Relaxed structures: Pnma LaCrO3(110) on P63/mmc MoSe2(0001)

1 cell of LaCrO3(110) on 6 of MoSe2(0001), with [001] along [1-100]; the film is strained by +4.8% and +4.0% in the plane and −2.7% along its normal. The learned potential PET-MAD placed the film on the substrate, for up to three pairs of terminations. DFT then relaxed up to 6 Å on each side of the interface, with the rest of the substrate held and the rest of the film rigid, and the same atoms of each slab alone.

The interface (Cr18La18Mo24O54Se48), relaxed in r2SCAN+rVV10:
162
Lattice="0 5.733 0 -9.9299 0 0 0 0 60.48" pbc="T T F"
Se -8.27 0.955 7.619
Se -4.96 0.955 7.619
Se -1.65 0.955 7.619
Se -9.925 3.822 7.619
Se -6.615 3.822 7.619
Se -3.305 3.822 7.619
Mo -9.927 1.91 9.274
Mo -6.617 1.91 9.274
Mo -3.307 1.91 9.274
Mo -8.272 4.777 9.274
Mo -4.962 4.777 9.274
Mo -1.652 4.777 9.274
Se -8.273 0.954 10.923
Se -4.963 0.954 10.923
Se -1.653 0.954 10.923
Se -9.928 3.821 10.923
Se -6.617 3.821 10.923
Se -3.308 3.821 10.923
Se -6.62 1.911 14.208
Se -3.31 1.911 14.208
Se 0 1.911 14.208
Se -8.275 4.777 14.208
Se -4.965 4.777 14.208
Se -1.655 4.777 14.208
Mo -8.275 0.956 15.867
Mo -4.965 0.956 15.867
Mo -1.655 0.956 15.867
Mo -6.62 3.822 15.867
Mo -3.31 3.822 15.867
Mo 0 3.822 15.867
Se -6.62 1.911 17.526
Se -3.31 1.911 17.526
Se 0 1.911 17.526
Se -8.275 4.777 17.526
Se -4.965 4.777 17.526
Se -1.655 4.777 17.526
Se -8.275 0.956 20.771
Se -4.965 0.956 20.771
Se -1.655 0.956 20.771
Se -6.62 3.822 20.771
Se -3.31 3.822 20.771
Se 0 3.822 20.771
Mo -6.62 1.911 22.43
Mo -3.31 1.911 22.43
Mo 0 1.911 22.43
Mo -8.275 4.777 22.43
Mo -4.965 4.777 22.43
Mo -1.655 4.777 22.43
Se -8.275 0.956 24.089
Se -4.965 0.956 24.089
Se -1.655 0.956 24.089
Se -6.62 3.822 24.089
Se -3.31 3.822 24.089
Se 0 3.822 24.089
Se -6.621 1.911 27.369
Se -3.314 1.897 27.358
Se -0.006 1.91 27.369
Se -8.277 4.782 27.363
Se -4.968 4.773 27.355
Se -1.658 4.773 27.354
Mo -4.962 0.941 29.021
Mo -1.667 0.94 29.02
Mo -8.278 0.957 29.021
Mo -6.618 3.83 29.022
Mo -3.312 3.813 29.008
Mo -0.009 3.831 29.021
Se -6.603 1.92 30.671
Se -3.315 1.903 30.681
Se -0.027 1.918 30.665
Se -8.278 4.77 30.673
Se -4.953 4.767 30.679
Se -1.672 4.768 30.681
La -8.333 0.959 33.435
O -8.311 3.282 33.462
O -6.229 5.523 33.481
O -0.418 5.597 33.593
Cr -9.812 3.949 34.44
Cr -5.085 0.755 34.52
O -3.774 2.039 35.349
La -6.591 3.868 35.308
O -6.581 1.431 35.437
La -1.631 0.771 35.504
O -9.473 2.121 35.533
O -1.53 4.081 35.526
O -8.671 5.004 35.497
O -4.394 5.09 35.497
Cr -3.235 3.672 36.426
Cr -8.254 0.878 36.581
O -7.038 5.283 37.432
O -9.881 0.416 37.612
La -4.879 0.89 37.596
O -2.134 2.43 37.568
O -4.887 3.33 37.599
La -9.885 3.66 37.625
O -2.755 5.298 37.635
O -7.708 2.36 37.761
Cr -1.586 0.842 38.681
Cr -6.572 3.779 38.653
O -5.524 5.246 39.512
O -0.401 2.113 39.709
La -3.296 3.745 39.674
O -8.263 4.138 39.704
La -8.146 0.879 39.825
O -3.23 1.273 39.783
O -1.127 4.998 39.802
O -5.948 2.388 39.998
Cr -4.898 0.851 40.837
Cr -9.861 3.717 40.839
O -3.844 5.044 41.678
La -1.653 0.82 41.849
O -6.565 0.429 41.896
O -8.665 2.437 41.875
O -1.53 3.296 41.974
La -6.499 3.689 42.001
O -9.392 5.322 41.964
O -4.271 2.187 42.163
Cr -8.21 0.85 43.011
Cr -3.244 3.716 43.012
O -2.216 5.246 43.857
La -9.918 3.745 44.019
O -4.956 4.138 44.05
O -9.852 1.273 44.128
O -7.023 2.113 44.055
O -7.749 4.998 44.147
La -4.839 0.879 44.171
O -2.641 2.388 44.344
Cr -1.591 0.851 45.183
Cr -6.553 3.717 45.184
O -0.537 5.044 46.023
O -3.257 0.429 46.241
La -8.276 0.82 46.194
O -5.357 2.437 46.22
O -8.152 3.296 46.32
La -3.192 3.689 46.347
O -6.084 5.322 46.31
O -0.963 2.187 46.508
Cr -4.902 0.85 47.356
Cr -9.866 3.716 47.357
O -8.726 5.13 48.196
La -1.616 0.853 48.432
O -6.53 1.319 48.399
O -3.756 2.129 48.446
La -6.562 3.765 48.445
O -1.645 4.147 48.437
O -4.36 5.007 48.527
O -9.395 2.226 48.633
Cr -8.187 0.824 49.427
Cr -3.236 3.732 49.691
O -7.057 5.374 50.447
La -4.939 0.822 50.529
O -2.045 2.397 50.506
O -9.841 0.19 50.552
O -7.751 2.365 50.621
O -5.001 3.408 50.626
La -9.806 3.514 50.732
O -2.714 5.427 50.857
Cr -1.433 0.897 51.511
Cr -6.488 3.24 51.798
O -5.983 1.572 52.526
La -8.075 0.606 52.573
O -0.319 1.762 52.643
O -7.764 4.102 52.775

The interface (Cr18La18Mo24O54Se48), relaxed in r2SCAN+rVV10:
162
Lattice="0 5.733 0 -9.9299 0 0 0 0 60.48" pbc="T T F"
Se -8.27 0.955 7.537
Se -4.96 0.955 7.537
Se -1.65 0.955 7.537
Se -9.925 3.822 7.537
Se -6.615 3.822 7.537
Se -3.305 3.822 7.537
Mo -9.927 1.91 9.192
Mo -6.617 1.91 9.192
Mo -3.307 1.91 9.192
Mo -8.272 4.777 9.192
Mo -4.962 4.777 9.192
Mo -1.652 4.777 9.192
Se -8.273 0.954 10.841
Se -4.963 0.954 10.841
Se -1.653 0.954 10.841
Se -9.928 3.821 10.841
Se -6.617 3.821 10.841
Se -3.308 3.821 10.841
Se -6.62 1.911 14.126
Se -3.31 1.911 14.126
Se 0 1.911 14.126
Se -8.275 4.777 14.126
Se -4.965 4.777 14.126
Se -1.655 4.777 14.126
Mo -8.275 0.956 15.785
Mo -4.965 0.956 15.785
Mo -1.655 0.956 15.785
Mo -6.62 3.822 15.785
Mo -3.31 3.822 15.785
Mo 0 3.822 15.785
Se -6.62 1.911 17.444
Se -3.31 1.911 17.444
Se 0 1.911 17.444
Se -8.275 4.777 17.444
Se -4.965 4.777 17.444
Se -1.655 4.777 17.444
Se -8.275 0.956 20.689
Se -4.965 0.956 20.689
Se -1.655 0.956 20.689
Se -6.62 3.822 20.689
Se -3.31 3.822 20.689
Se 0 3.822 20.689
Mo -6.62 1.911 22.348
Mo -3.31 1.911 22.348
Mo 0 1.911 22.348
Mo -8.275 4.777 22.348
Mo -4.965 4.777 22.348
Mo -1.655 4.777 22.348
Se -8.275 0.956 24.007
Se -4.965 0.956 24.007
Se -1.655 0.956 24.007
Se -6.62 3.822 24.007
Se -3.31 3.822 24.007
Se 0 3.822 24.007
Se -9.924 1.887 27.259
Se -6.598 1.891 27.273
Se -3.308 1.887 27.274
Se -8.255 4.754 27.263
Se -4.949 4.753 27.276
Se -1.654 4.753 27.264
Mo -8.26 0.937 28.912
Mo -4.951 0.924 28.939
Mo -1.654 0.926 28.921
Mo -9.924 3.807 28.912
Mo -6.599 3.801 28.934
Mo -3.298 3.795 28.936
Se -0.005 1.897 30.545
Se -6.603 1.89 30.589
Se -3.296 1.881 30.598
Se -8.268 4.746 30.562
Se -4.947 4.748 30.601
Se -1.639 4.757 30.593
La -8.61 0.798 33.333
O -6.504 5.401 33.439
O -8.5 3.061 33.489
O -0.92 1.683 33.717
Cr -0.241 3.297 34.458
Cr -5.374 0.568 34.555
O -9.221 5.151 35.16
La -7.023 3.723 35.272
O -4.082 1.821 35.446
O -1.851 3.946 35.437
O -6.87 1.247 35.459
O -4.767 4.871 35.531
La -1.864 0.674 35.563
O -9.46 2.302 35.865
Cr -3.542 3.509 36.435
Cr -8.53 0.721 36.581
O -7.5 4.924 37.341
O -0.257 0.291 37.612
La -5.209 0.73 37.605
O -2.387 2.289 37.573
O -5.145 3.149 37.683
La -0.239 3.58 37.736
O -3.056 5.137 37.661
O -7.856 2.01 37.913
Cr -1.9 0.698 38.705
Cr -6.858 3.566 38.683
O -5.832 5.09 39.547
O -0.71 1.957 39.744
La -3.604 3.588 39.709
O -8.572 3.982 39.739
O -3.539 1.117 39.818
O -1.436 4.841 39.837
La -8.455 0.723 39.86
O -6.257 2.231 40.033
Cr -5.207 0.695 40.872
Cr -0.24 3.56 40.874
O -4.153 4.888 41.713
O -6.874 0.273 41.931
La -1.962 0.663 41.884
O -8.974 2.281 41.91
O -1.839 3.14 42.009
La -6.808 3.533 42.036
O -9.701 5.166 41.999
O -4.58 2.03 42.198
Cr -8.519 0.694 43.046
Cr -3.553 3.559 43.047
O -2.525 5.09 43.892
O -7.332 1.957 44.09
La -0.297 3.588 44.054
O -5.264 3.982 44.085
La -5.148 0.723 44.206
O -0.231 1.117 44.163
O -8.058 4.841 44.182
O -2.95 2.231 44.379
Cr -1.9 0.695 45.218
Cr -6.862 3.56 45.219
O -0.846 4.888 46.058
La -8.585 0.663 46.229
O -3.566 0.273 46.276
O -5.666 2.281 46.255
O -6.393 5.166 46.345
O -8.461 3.14 46.355
La -3.501 3.533 46.382
O -1.272 2.03 46.543
Cr -5.211 0.694 47.391
Cr -0.245 3.559 47.392
O -9.131 5.075 48.153
La -6.856 3.561 48.362
O -1.992 4.014 48.426
La -1.916 0.707 48.489
O -6.839 1.11 48.477
O -4.069 2.004 48.492
O -4.712 4.848 48.592
O -9.59 2.178 48.719
Cr -8.534 0.593 49.492
Cr -3.498 3.636 49.751
O -7.554 4.782 50.248
O -0.257 0.024 50.596
La -5.331 0.776 50.554
O -2.271 2.31 50.578
O -5.3 3.175 50.834
La -9.918 3.352 50.81
O -3.075 5.349 50.788
O -7.972 1.76 50.902
Cr -1.794 0.739 51.549
Cr -6.718 3.991 51.775
O -6.188 5.645 52.499
La -8.515 0.555 52.748
O -8.358 3.831 52.671
O -0.746 1.359 52.869
